Relaxed point defects in ZnHfO3 (R3c)

Each is one defect in a periodic cell, named by the atoms that it adds and removes. Nearby atoms may have rearranged, and its site needn't be the most stable one. Unless it was free, the lattice is the bulk crystal's, which may come from another functional.

Zn in place of one O atom (Hf16O47Zn17, charge -4), loosely relaxed in r2SCAN:
80
Lattice="-5.2825 -9.1496 0 -10.565 0 0 -5.2825 -3.0499 -9.5517" pbc="T T T"
Hf -15.887 -12.158 -9.507
Hf -13.031 -7.8 -9.473
Hf -18.468 -7.635 -9.516
Zn -11.885 -10.389 -9.062
O -14.627 -8.878 -8.645
O -8.648 -5.988 -8.561
O -6.35 -4.533 -8.607
O -14.105 -3.31 -8.573
O -13.892 -6.084 -8.505
O -11.647 -4.433 -8.494
O -16.688 -10.615 -8.402
O -8.829 -9.007 -8.411
O -16.882 -7.611 -8.307
O -9.016 -3.293 -8.342
O -11.524 -7.38 -8.177
Zn -15.761 -6.051 -8.054
Zn -18.62 -10.754 -7.883
Zn -13.64 -10.571 -7.806
Zn -10.462 -5.86 -7.831
Hf -10.666 -9.002 -7.283
Hf -15.997 -9.04 -7.129
Hf -13.243 -4.645 -7.131
Hf -7.902 -4.592 -7.144
Zn -5.515 -2.649 -7.077
O -15.083 -4.727 -6.285
O -14.78 -10.491 -6.155
O -9.474 -10.505 -6.168
O -12.514 -2.988 -6.166
O -15.109 -7.545 -6.061
O -9.799 -7.471 -6.148
O -9.729 -4.711 -6.125
O -6.989 -5.999 -6.007
O -7.191 -3.069 -6.035
O -12.154 -9.253 -5.876
O -17.587 -9.242 -5.94
O -12.299 -5.966 -5.931
Zn -10.575 -2.968 -5.575
Zn -13.234 -7.664 -5.487
Zn -7.983 -7.618 -5.317
Hf -5.292 -5.975 -4.794
Hf -2.744 -1.579 -4.775
Hf -10.54 -6.142 -4.747
Hf -7.759 -1.576 -4.73
O -11.34 -1.841 -3.978
O -13.924 -9.087 -3.794
O -8.859 -3.033 -3.768
O -8.616 -9.121 -3.665
O -11.489 -7.584 -3.696
O -6.239 -7.494 -3.696
O -8.81 -6.397 -3.738
O -14.071 -6.247 -3.725
O -11.267 -4.582 -3.671
O -5.998 -4.51 -3.653
O -3.551 -2.975 -3.589
O -6.158 -1.65 -3.556
Zn -15.869 -9.213 -3.514
Zn -7.939 -4.68 -3.147
Zn -13.153 -4.6 -3.08
Zn -10.465 -9.156 -3.02
Hf -13.114 -7.65 -2.422
Hf -10.5 -3.075 -2.417
Hf -5.272 -3.09 -2.374
Hf -7.717 -7.734 -2.175
O -6.695 -9.517 -1.807
O -7.345 -5.825 -1.627
O -14.777 -7.924 -1.453
O -4.197 -4.569 -1.357
O -12.254 -3.279 -1.357
O -9.629 -1.59 -1.398
O -12.155 -9.094 -1.347
O -9.631 -7.841 -1.326
O -12.372 -6.07 -1.288
O -9.523 -4.428 -1.343
O -4.512 -1.46 -1.276
O -6.895 -3.248 -1.189
Zn -5.104 -6.215 -0.764
Zn -10.432 -6.075 -0.842
Zn -2.617 -1.613 -0.787
Zn -7.818 -1.616 -0.624
Hf -15.808 -9.238 -0.285

Zn in place of one O atom (Hf16O47Zn17, charge +3, atomic moments summing to 0.6 μB), loosely relaxed in r2SCAN:
80
Lattice="-5.2825 -9.1496 0 -10.565 0 0 -5.2825 -3.0499 -9.5517" pbc="T T T"
Hf -15.865 -12.193 -9.548
Hf -13.228 -7.598 -9.53
Hf -7.916 -7.619 -9.533
O -11.632 -4.515 -8.607
O -6.322 -4.429 -8.58
O -16.595 -10.575 -8.548
O -14.188 -9.133 -8.521
O -9.022 -9.09 -8.544
O -16.734 -7.751 -8.494
O -11.444 -7.845 -8.514
O -13.968 -6.026 -8.518
O -8.685 -6.005 -8.515
O -14.1 -3.191 -8.516
O -8.801 -3.097 -8.505
Zn -18.495 -10.663 -7.951
Zn -10.592 -6.079 -7.975
Zn -15.876 -6.044 -7.921
Zn -13.22 -10.569 -7.304
Hf -15.857 -9.119 -7.19
Hf -13.202 -4.569 -7.168
Hf -7.934 -4.536 -7.196
Hf -10.498 -9.012 -7.058
O -9.576 -10.602 -6.191
O -17.62 -9.329 -6.169
O -12.142 -6.039 -6.191
O -6.846 -5.953 -6.207
O -14.964 -4.708 -6.165
O -9.697 -4.699 -6.175
O -12.444 -2.968 -6.162
O -15.083 -7.553 -6.129
O -9.725 -7.507 -6.103
O -7.201 -2.929 -6.088
O -14.822 -10.523 -6.037
O -12.27 -9.299 -6.05
Zn -7.795 -7.577 -5.741
Zn -10.551 -3.023 -5.564
Zn -5.291 -3.039 -5.553
Zn -13.202 -7.594 -5.497
Hf -15.795 -6.034 -4.812
Hf -10.578 -6.044 -4.786
Hf -13.229 -1.564 -4.815
Hf -7.904 -1.539 -4.583
O -6.307 -7.558 -3.898
O -8.723 -9.113 -3.774
O -14.061 -6.258 -3.761
O -8.792 -6.173 -3.773
O -3.668 -2.993 -3.78
O -13.945 -9.045 -3.709
O -11.566 -7.51 -3.74
O -11.334 -4.484 -3.749
O -6.016 -4.504 -3.736
O -8.962 -2.99 -3.728
O -11.472 -1.697 -3.742
O -6.143 -1.686 -3.684
Zn -15.853 -9.164 -3.526
Zn -10.604 -9.135 -3.112
Zn -13.217 -4.573 -3.114
Zn -7.889 -4.529 -3.107
Hf -7.933 -7.616 -2.687
Hf -13.21 -7.584 -2.367
Hf -10.582 -3.108 -2.395
Hf -5.228 -3.06 -2.385
O -12.133 -9.053 -1.403
O -9.532 -4.532 -1.357
O -4.213 -4.5 -1.377
O -7.023 -3.302 -1.383
O -9.701 -1.527 -1.375
O -6.932 -9.008 -1.337
O -14.96 -7.756 -1.3
O -9.537 -7.771 -1.302
O -7.169 -6.171 -1.272
O -12.445 -6.009 -1.337
O -12.321 -3.217 -1.347
O -4.524 -1.444 -1.338
Zn -10.561 -6.126 -0.793
Zn -5.237 -6.052 -0.766
Zn -7.773 -1.57 -0.771
Zn -2.629 -1.546 -0.824
Hf -10.421 -0.17 -0.181
Zn -7.769 -7.71 -0.006

Zn in place of one O atom (Hf16O47Zn17, charge -1, atomic moments summing to 0.7 μB), loosely relaxed in r2SCAN:
80
Lattice="-5.2825 -9.1496 0 -10.565 0 0 -5.2825 -3.0499 -9.5517" pbc="T T T"
Hf -18.407 -7.605 -9.523
Hf -10.573 -3.072 -9.536
Zn -11.999 -10.024 -9.37
O -14.409 -8.908 -8.611
O -16.582 -10.616 -8.493
O -8.837 -9.029 -8.471
O -8.71 -6.078 -8.491
O -14.042 -5.917 -8.497
O -11.629 -4.518 -8.527
O -6.368 -4.458 -8.544
O -8.905 -3.392 -8.485
O -14.121 -3.185 -8.542
O -11.64 -7.778 -8.414
O -16.774 -7.691 -8.396
Zn -18.485 -10.688 -7.902
Zn -10.617 -6.126 -7.935
Zn -15.895 -6.013 -7.866
Zn -13.218 -10.916 -7.714
Hf -15.831 -9.11 -7.169
Hf -10.57 -9.118 -7.159
Hf -13.232 -4.543 -7.158
Hf -7.945 -4.652 -7.131
O -14.722 -10.59 -6.206
O -9.551 -10.596 -6.172
O -9.826 -7.482 -6.223
O -12.46 -2.933 -6.174
O -17.602 -9.282 -6.119
O -15.062 -7.554 -6.087
O -12.201 -5.995 -6.124
O -6.872 -6.045 -6.102
O -14.983 -4.722 -6.113
O -9.687 -4.68 -6.079
O -7.188 -3.043 -6.089
O -12.191 -9.305 -5.975
Zn -13.162 -7.654 -5.586
Zn -7.946 -7.621 -5.487
Zn -10.559 -2.978 -5.54
Zn -5.275 -3.04 -5.466
Hf -7.918 -10.654 -4.785
Hf -10.557 -6.07 -4.777
Hf -15.803 -6.116 -4.735
Hf -7.871 -1.546 -4.727
O -11.364 -1.702 -3.891
O -13.884 -9.064 -3.831
O -8.649 -9.064 -3.769
O -11.465 -7.585 -3.781
O -8.774 -6.334 -3.814
O -3.665 -2.958 -3.762
O -6.24 -7.532 -3.689
O -14.029 -6.243 -3.722
O -11.328 -4.509 -3.735
O -6.013 -4.52 -3.715
O -8.909 -2.995 -3.706
O -6.112 -1.748 -3.738
Zn -15.764 -9.16 -3.157
Zn -7.93 -4.638 -3.162
Zn -10.504 -9.215 -3.092
Zn -13.215 -4.534 -3.101
Hf -13.04 -7.626 -2.463
Hf -10.595 -3.021 -2.399
Hf -7.85 -7.661 -2.332
Hf -5.286 -3.103 -2.334
O -6.849 -9.312 -1.6
O -14.715 -8.069 -1.526
O -12.094 -9.117 -1.424
O -9.652 -7.86 -1.355
O -7.518 -5.837 -1.446
O -4.197 -4.563 -1.384
O -12.367 -3.207 -1.393
O -12.39 -6.069 -1.292
O -9.705 -4.402 -1.303
O -7.038 -3.118 -1.312
O -9.831 -1.469 -1.339
O -4.531 -1.496 -1.349
Zn -4.767 -6.336 -0.761
Zn -10.459 -6.146 -0.721
Zn -2.66 -1.534 -0.692
Zn -7.955 -1.425 -0.744
Hf -5.34 -9.104 -0.094
Hf -8.044 -4.422 -0.014

Zn in place of one O atom (Hf16O47Zn17, charge -3, atomic moments summing to 0.7 μB), loosely relaxed in r2SCAN:
80
Lattice="-5.2825 -9.1496 0 -10.565 0 0 -5.2825 -3.0499 -9.5517" pbc="T T T"
Hf -15.9 -12.17 -9.529
Hf -13.06 -7.784 -9.486
Hf -18.478 -7.64 -9.521
Zn -11.802 -10.386 -8.916
O -14.603 -8.882 -8.633
O -8.656 -6.002 -8.57
O -6.327 -4.547 -8.59
O -14.061 -3.294 -8.582
O -13.883 -6.08 -8.504
O -11.64 -4.444 -8.497
O -16.66 -10.617 -8.417
O -8.814 -9.025 -8.408
O -8.976 -3.335 -8.433
O -16.871 -7.635 -8.336
O -11.482 -7.466 -8.247
Zn -15.756 -6.069 -8.012
Zn -18.575 -10.744 -7.853
Zn -10.484 -5.893 -7.874
Zn -13.686 -10.63 -7.843
Hf -10.574 -8.997 -7.197
Hf -7.904 -4.607 -7.151
Hf -15.984 -9.043 -7.121
Hf -13.219 -4.634 -7.124
Zn -5.487 -2.687 -7
O -15.065 -4.701 -6.281
O -14.785 -10.513 -6.167
O -9.451 -10.507 -6.137
O -15.103 -7.536 -6.073
O -9.769 -7.469 -6.131
O -9.722 -4.721 -6.145
O -12.481 -2.992 -6.125
O -17.593 -9.259 -5.967
O -12.27 -5.996 -5.977
O -6.959 -6.007 -6.041
O -7.207 -3.088 -6.037
O -12.133 -9.26 -5.895
Zn -13.228 -7.678 -5.5
Zn -10.551 -2.976 -5.521
Zn -7.936 -7.61 -5.354
Hf -10.548 -6.117 -4.755
Hf -5.277 -5.964 -4.802
Hf -7.762 -1.579 -4.754
Hf -2.712 -1.575 -4.74
O -11.349 -1.746 -3.879
O -13.888 -9.071 -3.84
O -8.808 -6.376 -3.752
O -8.896 -3.017 -3.779
O -8.632 -9.095 -3.677
O -11.486 -7.568 -3.699
O -6.258 -7.491 -3.719
O -14.066 -6.233 -3.736
O -11.276 -4.536 -3.709
O -6.017 -4.515 -3.664
O -3.558 -2.973 -3.582
O -6.169 -1.669 -3.576
Zn -15.809 -9.147 -3.447
Zn -13.157 -4.593 -3.059
Zn -7.946 -4.645 -3.137
Zn -10.493 -9.176 -3.044
Hf -13.118 -7.645 -2.442
Hf -10.52 -3.073 -2.402
Hf -5.279 -3.102 -2.381
Hf -7.796 -7.686 -2.263
O -6.823 -9.375 -1.606
O -14.85 -7.989 -1.573
O -7.345 -5.834 -1.62
O -12.176 -9.09 -1.357
O -12.283 -3.266 -1.364
O -9.664 -1.573 -1.385
O -9.642 -7.821 -1.32
O -12.394 -6.064 -1.307
O -4.234 -4.595 -1.345
O -9.537 -4.433 -1.335
O -4.555 -1.462 -1.304
O -6.936 -3.251 -1.222
Zn -5.11 -6.273 -0.809
Zn -10.465 -6.072 -0.796
Zn -7.824 -1.614 -0.651
Zn -2.669 -1.608 -0.744
Hf -10.493 -0.105 -0.222

Hf in place of one O atom (Hf17O47Zn16, charge +4), loosely relaxed in r2SCAN:
80
Lattice="-5.2825 -9.1496 0 -10.565 0 0 -5.2825 -3.0499 -9.5517" pbc="T T T"
Hf -18.467 -7.605 -9.546
Hf -13.278 -7.489 -9.538
Hf -13.202 -10.656 -9.152
O -16.652 -10.589 -8.552
O -11.727 -4.515 -8.63
O -6.321 -4.376 -8.574
O -14.169 -9.063 -8.473
O -8.998 -9.043 -8.513
O -11.461 -7.784 -8.518
O -16.747 -7.747 -8.491
O -8.697 -5.988 -8.531
O -14.223 -3.181 -8.5
O -8.903 -3.118 -8.472
O -14.049 -6.041 -8.437
Zn -18.556 -10.668 -7.992
Zn -15.955 -6.023 -7.936
Zn -10.614 -6.02 -7.943
Zn -11.11 -11.513 -7.525
Hf -15.875 -9.16 -7.239
Hf -13.272 -4.563 -7.152
Hf -7.978 -4.568 -7.184
Hf -10.533 -8.915 -7.061
O -9.681 -10.616 -6.172
O -12.152 -6.016 -6.193
O -6.859 -5.954 -6.206
O -9.719 -4.694 -6.181
O -12.514 -2.947 -6.166
O -17.623 -9.323 -6.125
O -12.254 -9.253 -6.085
O -15.151 -7.628 -6.053
O -9.703 -7.451 -6.07
O -15.002 -4.696 -6.112
O -7.094 -3.012 -6.121
O -14.977 -10.482 -5.956
Zn -7.794 -7.58 -5.789
Zn -13.224 -7.592 -5.623
Zn -10.61 -3.04 -5.601
Zn -5.264 -3.128 -5.134
Hf -13.194 -10.662 -4.864
Hf -15.818 -6.067 -4.796
Hf -10.581 -6.043 -4.761
Hf -2.701 -1.541 -4.813
Zn -15.786 -9.206 -4.149
O -6.326 -7.588 -3.865
O -13.888 -9.049 -3.789
O -14.061 -6.239 -3.806
O -11.354 -4.458 -3.788
O -8.989 -2.949 -3.841
O -8.768 -9.12 -3.694
O -11.521 -7.488 -3.706
O -8.818 -6.163 -3.666
O -6.025 -4.548 -3.67
O -3.691 -2.984 -3.734
O -6.206 -1.77 -3.714
O -11.547 -1.644 -3.717
Zn -10.691 -9.202 -3.25
Zn -7.933 -4.454 -3.217
Zn -13.216 -4.579 -3.103
Hf -7.913 -7.64 -2.651
Hf -13.253 -7.586 -2.462
Hf -10.581 -3.061 -2.48
Hf -5.241 -3.064 -2.296
O -12.13 -9.032 -1.465
O -12.483 -5.98 -1.398
O -9.532 -4.501 -1.387
O -7.051 -3.293 -1.386
O -12.308 -3.191 -1.361
O -9.638 -1.589 -1.424
O -14.946 -7.717 -1.327
O -4.241 -4.509 -1.343
O -4.549 -1.437 -1.31
O -7.059 -8.912 -1.121
O -9.471 -7.716 -1.109
O -7.197 -6.266 -1.046
Zn -10.605 -6.08 -1.008
Zn -7.761 -1.536 -0.912
Zn -2.651 -1.561 -0.827
Zn -5.215 -6.061 -0.626
Hf -10.403 -0.156 -0.373
Hf -5.404 -0.013 -0.018

Hf in place of one O atom (Hf17O47Zn16, charge +6), loosely relaxed in r2SCAN:
80
Lattice="-5.2825 -9.1496 0 -10.565 0 0 -5.2825 -3.0499 -9.5517" pbc="T T T"
Hf -7.947 -7.597 -9.517
Hf -13.235 -7.512 -9.545
Hf -10.746 -3.163 -9.536
O -16.537 -10.52 -8.642
O -11.435 -8.013 -8.555
O -11.644 -4.635 -8.601
O -6.363 -4.304 -8.599
O -14.046 -3.225 -8.558
O -8.958 -9.079 -8.452
O -16.74 -7.708 -8.482
O -14.005 -6.022 -8.515
O -8.704 -5.988 -8.469
O -14.034 -9.205 -8.44
O -8.864 -2.972 -8.433
Zn -18.462 -10.693 -7.989
Zn -15.919 -5.958 -7.953
Zn -10.607 -6.184 -7.921
Hf -15.905 -9.071 -7.224
Hf -13.196 -4.593 -7.153
Hf -7.962 -4.532 -7.167
Zn -13.412 -10.55 -7.053
Hf -10.452 -9.017 -6.988
O -9.593 -10.644 -6.175
O -12.097 -6.072 -6.218
O -6.819 -5.918 -6.24
O -14.967 -4.692 -6.203
O -12.441 -2.946 -6.234
O -17.59 -9.315 -6.148
O -15.045 -7.572 -6.149
O -9.711 -7.476 -6.104
O -9.677 -4.662 -6.119
O -7.236 -2.888 -6.074
O -12.243 -9.334 -6.03
Zn -7.785 -7.551 -6.043
O -14.954 -10.439 -5.876
Zn -5.318 -3.066 -5.551
Zn -13.163 -7.616 -5.488
Zn -10.587 -3.039 -5.501
Hf -15.736 -6.014 -4.852
Hf -10.564 -6.046 -4.762
Hf -13.242 -1.625 -4.829
Hf -7.824 -1.56 -4.461
Zn -15.766 -9.3 -4.12
O -6.153 -7.609 -3.973
O -8.694 -9.154 -3.774
O -14.041 -6.263 -3.788
O -8.742 -6.192 -3.78
O -11.32 -4.491 -3.75
O -5.976 -4.474 -3.765
O -11.483 -1.753 -3.754
O -13.9 -9.041 -3.709
O -11.554 -7.489 -3.693
O -8.916 -3.006 -3.671
O -3.626 -3.026 -3.743
O -6.073 -1.652 -3.621
Zn -7.845 -4.552 -3.167
Zn -10.563 -9.077 -3.126
Zn -13.188 -4.612 -3.092
Hf -7.759 -7.661 -2.919
Hf -13.282 -7.584 -2.373
Hf -10.58 -3.133 -2.398
Hf -5.172 -3.052 -2.372
O -12.181 -9.06 -1.381
O -12.54 -5.965 -1.374
O -6.998 -3.331 -1.378
O -9.664 -1.578 -1.401
O -9.583 -7.772 -1.342
O -7.204 -6.232 -1.262
O -9.551 -4.585 -1.296
O -4.229 -4.481 -1.327
O -12.294 -3.215 -1.311
O -4.494 -1.413 -1.285
O -6.979 -8.916 -1.221
O -14.981 -7.698 -1.205
Zn -10.708 -6.099 -0.881
Zn -7.786 -1.611 -0.817
Zn -2.592 -1.57 -0.836
Zn -5.241 -6 -0.71
Hf -10.329 -0.216 -0.24
Hf -8.116 -7.659 -0.117

Hf in place of one O atom (Hf17O47Zn16, charge -2), loosely relaxed in r2SCAN:
80
Lattice="-5.2825 -9.1496 0 -10.565 0 0 -5.2825 -3.0499 -9.5517" pbc="T T T"
Hf -12.439 -9.945 -9.502
Hf -10.557 -3.113 -9.52
Hf -10.534 -12.099 -9.449
O -14.343 -8.989 -8.724
O -16.558 -10.681 -8.472
O -8.74 -6.149 -8.458
O -14.03 -5.851 -8.532
O -11.56 -4.586 -8.492
O -6.315 -4.449 -8.459
O -8.825 -3.433 -8.549
O -14 -3.155 -8.526
O -8.822 -8.916 -8.425
O -11.826 -7.925 -8.439
O -16.749 -7.741 -8.371
Zn -10.685 -6.3 -7.988
Zn -18.474 -10.584 -7.936
Zn -15.872 -6.051 -7.917
Zn -12.542 -11.25 -7.482
Hf -10.631 -9.27 -7.305
Hf -15.723 -9.198 -7.236
Hf -8.016 -4.741 -7.16
Hf -13.195 -4.539 -7.151
O -9.961 -7.454 -6.341
O -9.546 -10.645 -6.218
O -17.591 -9.332 -6.205
O -6.852 -6.111 -6.166
O -14.78 -10.575 -6.059
O -15.033 -7.602 -6.136
O -12.255 -6.03 -6.132
O -14.951 -4.757 -6.11
O -9.72 -4.652 -6.097
O -12.43 -2.981 -6.103
Zn -8.042 -7.676 -6.039
O -12.145 -9.326 -5.852
O -7.215 -3.216 -5.902
Zn -13.156 -7.703 -5.608
Zn -10.553 -2.981 -5.496
Zn -5.232 -3.082 -5.419
Hf -7.929 -10.636 -4.833
Hf -15.81 -6.185 -4.791
Hf -10.613 -6.089 -4.848
Hf -7.912 -1.523 -4.691
O -8.761 -6.333 -4.112
O -8.741 -9.129 -3.783
O -14.037 -6.304 -3.757
O -3.69 -2.961 -3.824
O -11.475 -1.592 -3.777
O -13.863 -9.074 -3.723
O -11.441 -7.55 -3.721
O -6.205 -7.594 -3.708
O -5.981 -4.586 -3.714
O -11.356 -4.497 -3.724
O -8.967 -2.997 -3.663
O -6.127 -1.797 -3.725
Zn -7.936 -4.634 -3.439
Zn -13.266 -4.563 -3.235
Zn -10.578 -9.248 -3.079
Zn -15.72 -9.122 -3.013
Hf -7.974 -7.582 -2.638
Hf -13.053 -7.594 -2.408
Hf -5.258 -3.11 -2.352
Hf -10.685 -2.973 -2.391
O -7.962 -5.766 -1.711
O -4.004 -4.502 -1.509
O -12.095 -9.118 -1.401
O -14.706 -7.985 -1.399
O -9.655 -7.905 -1.376
O -4.512 -1.503 -1.37
O -9.902 -1.351 -1.418
O -12.332 -6.055 -1.278
O -12.382 -2.99 -1.28
O -7.011 -3.04 -1.338
O -6.922 -8.76 -1.225
O -9.918 -4.245 -1.13
Zn -4.973 -6.171 -0.957
Zn -10.398 -6.152 -0.835
Zn -8.026 -1.375 -0.77
Zn -2.628 -1.317 -0.694
Hf -8.1 -4.303 -0.193
Hf -13.067 -4.541 -0.013

Hf in place of one O atom (Hf17O47Zn16, charge +5, atomic moments summing to 0.6 μB), loosely relaxed in r2SCAN:
80
Lattice="-5.2825 -9.1496 0 -10.565 0 0 -5.2825 -3.0499 -9.5517" pbc="T T T"
Hf -13.283 -7.49 -9.517
Hf -13.221 -10.673 -9.107
O -8.682 -5.97 -8.555
O -11.754 -4.498 -8.628
O -6.297 -4.32 -8.563
O -16.657 -10.578 -8.543
O -14.173 -9.062 -8.465
O -9.035 -9.067 -8.543
O -11.463 -7.774 -8.509
O -16.754 -7.741 -8.492
O -14.299 -3.132 -8.482
O -8.923 -3.127 -8.46
O -14.064 -6.023 -8.436
Zn -18.532 -10.648 -7.975
Zn -10.611 -6.017 -7.982
Zn -15.971 -6.026 -7.939
Zn -5.453 -2.774 -7.373
Hf -15.886 -9.149 -7.238
Hf -8.005 -4.561 -7.175
Hf -10.521 -8.92 -7.055
Hf -13.254 -4.587 -7.134
O -9.683 -10.614 -6.176
O -12.281 -9.293 -6.18
O -12.178 -6.023 -6.177
O -6.867 -5.94 -6.212
O -9.743 -4.707 -6.194
O -7.084 -2.972 -6.19
O -12.528 -2.944 -6.17
O -17.641 -9.316 -6.131
O -15.158 -7.597 -6.075
O -9.71 -7.464 -6.067
O -15.048 -4.611 -6.138
O -14.997 -10.476 -5.961
Zn -7.794 -7.566 -5.761
Zn -13.225 -7.632 -5.653
Zn -10.621 -3.04 -5.61
Zn -5.32 -3.109 -4.998
Hf -13.207 -10.666 -4.899
Hf -15.82 -6.053 -4.805
Hf -10.586 -6.048 -4.758
Hf -2.691 -1.538 -4.797
Zn -15.782 -9.192 -4.154
O -6.324 -7.569 -3.862
O -8.991 -2.958 -3.872
O -13.872 -9.019 -3.848
O -14.073 -6.211 -3.808
O -11.364 -4.462 -3.788
O -8.76 -9.117 -3.674
O -11.517 -7.501 -3.715
O -8.826 -6.174 -3.653
O -6.037 -4.546 -3.653
O -3.7 -2.958 -3.708
O -6.235 -1.764 -3.697
O -11.541 -1.63 -3.709
Zn -10.684 -9.207 -3.252
Zn -7.949 -4.455 -3.197
Zn -13.228 -4.562 -3.101
Hf -7.903 -7.634 -2.634
Hf -13.245 -7.572 -2.492
Hf -10.581 -3.074 -2.499
Hf -5.243 -3.057 -2.258
O -12.139 -9.015 -1.463
O -9.606 -1.587 -1.466
O -14.955 -7.719 -1.358
O -12.475 -5.981 -1.402
O -9.513 -4.5 -1.398
O -4.226 -4.503 -1.352
O -7.046 -3.307 -1.37
O -12.291 -3.183 -1.348
O -4.566 -1.42 -1.3
O -7.063 -8.916 -1.092
O -9.443 -7.699 -1.059
O -7.178 -6.287 -1.005
Zn -10.594 -6.075 -1.038
Zn -7.733 -1.541 -0.958
Zn -2.673 -1.572 -0.825
Zn -5.208 -6.048 -0.668
Hf -10.403 -0.176 -0.459
Hf -10.704 -9.141 -0.01
Hf -13.178 -4.565 -0.001

Hf in place of one O atom (Hf17O47Zn16, charge +3, atomic moments summing to 0.7 μB), loosely relaxed in r2SCAN:
80
Lattice="-5.2825 -9.1496 0 -10.565 0 0 -5.2825 -3.0499 -9.5517" pbc="T T T"
Hf -18.472 -7.622 -9.536
Hf -13.289 -7.514 -9.537
Hf -13.092 -10.704 -9.212
O -11.721 -4.507 -8.638
O -6.322 -4.364 -8.56
O -16.652 -10.61 -8.522
O -14.16 -9.076 -8.511
O -9.003 -9.042 -8.497
O -11.471 -7.781 -8.51
O -16.748 -7.748 -8.487
O -8.698 -6.002 -8.528
O -14.206 -3.171 -8.498
O -8.868 -3.174 -8.534
O -14.048 -6.047 -8.439
Zn -18.554 -10.658 -7.951
Zn -10.619 -6.015 -7.954
Zn -15.957 -6.015 -7.934
Zn -11.21 -11.453 -7.501
Hf -15.822 -9.168 -7.269
Hf -13.273 -4.551 -7.17
Hf -7.98 -4.561 -7.191
Hf -10.567 -8.918 -7.047
O -9.669 -10.607 -6.157
O -12.145 -5.996 -6.197
O -6.858 -5.962 -6.219
O -9.724 -4.679 -6.186
O -12.519 -2.955 -6.153
O -17.597 -9.333 -6.133
O -15.143 -7.629 -6.054
O -9.7 -7.446 -6.079
O -14.998 -4.704 -6.114
O -7.108 -3.052 -6.058
O -14.966 -10.485 -5.956
O -12.222 -9.191 -5.959
Zn -7.79 -7.594 -5.786
Zn -13.225 -7.55 -5.599
Zn -10.616 -3.031 -5.586
Zn -5.254 -3.13 -5.141
Hf -13.195 -10.655 -4.855
Hf -7.986 -10.681 -4.813
Hf -15.83 -6.07 -4.8
Hf -10.568 -6.039 -4.768
Zn -15.803 -9.198 -4.15
O -6.346 -7.584 -3.886
O -13.912 -9.058 -3.763
O -14.062 -6.239 -3.808
O -11.346 -4.456 -3.78
O -8.988 -2.94 -3.819
O -8.782 -9.111 -3.728
O -11.514 -7.466 -3.688
O -8.813 -6.16 -3.686
O -6.023 -4.555 -3.667
O -3.691 -2.986 -3.732
O -6.205 -1.776 -3.705
O -11.544 -1.65 -3.728
Zn -10.696 -9.199 -3.265
Zn -7.936 -4.458 -3.212
Zn -13.211 -4.577 -3.1
Hf -7.926 -7.652 -2.633
Hf -13.244 -7.598 -2.459
Hf -10.583 -3.033 -2.464
Hf -5.252 -3.073 -2.293
O -12.136 -9.041 -1.462
O -12.48 -5.989 -1.386
O -9.539 -4.492 -1.396
O -7.056 -3.292 -1.38
O -12.322 -3.212 -1.365
O -9.659 -1.586 -1.395
O -14.926 -7.701 -1.336
O -4.249 -4.515 -1.333
O -4.559 -1.448 -1.321
O -7.032 -8.993 -1.248
O -9.511 -7.721 -1.151
O -7.187 -6.23 -1.106
Zn -10.593 -6.08 -1.035
Zn -7.778 -1.536 -0.891
Zn -2.662 -1.577 -0.824
Zn -5.225 -6.075 -0.61
Hf -15.698 -9.254 -0.353
Hf -10.664 -9.141 -0.025
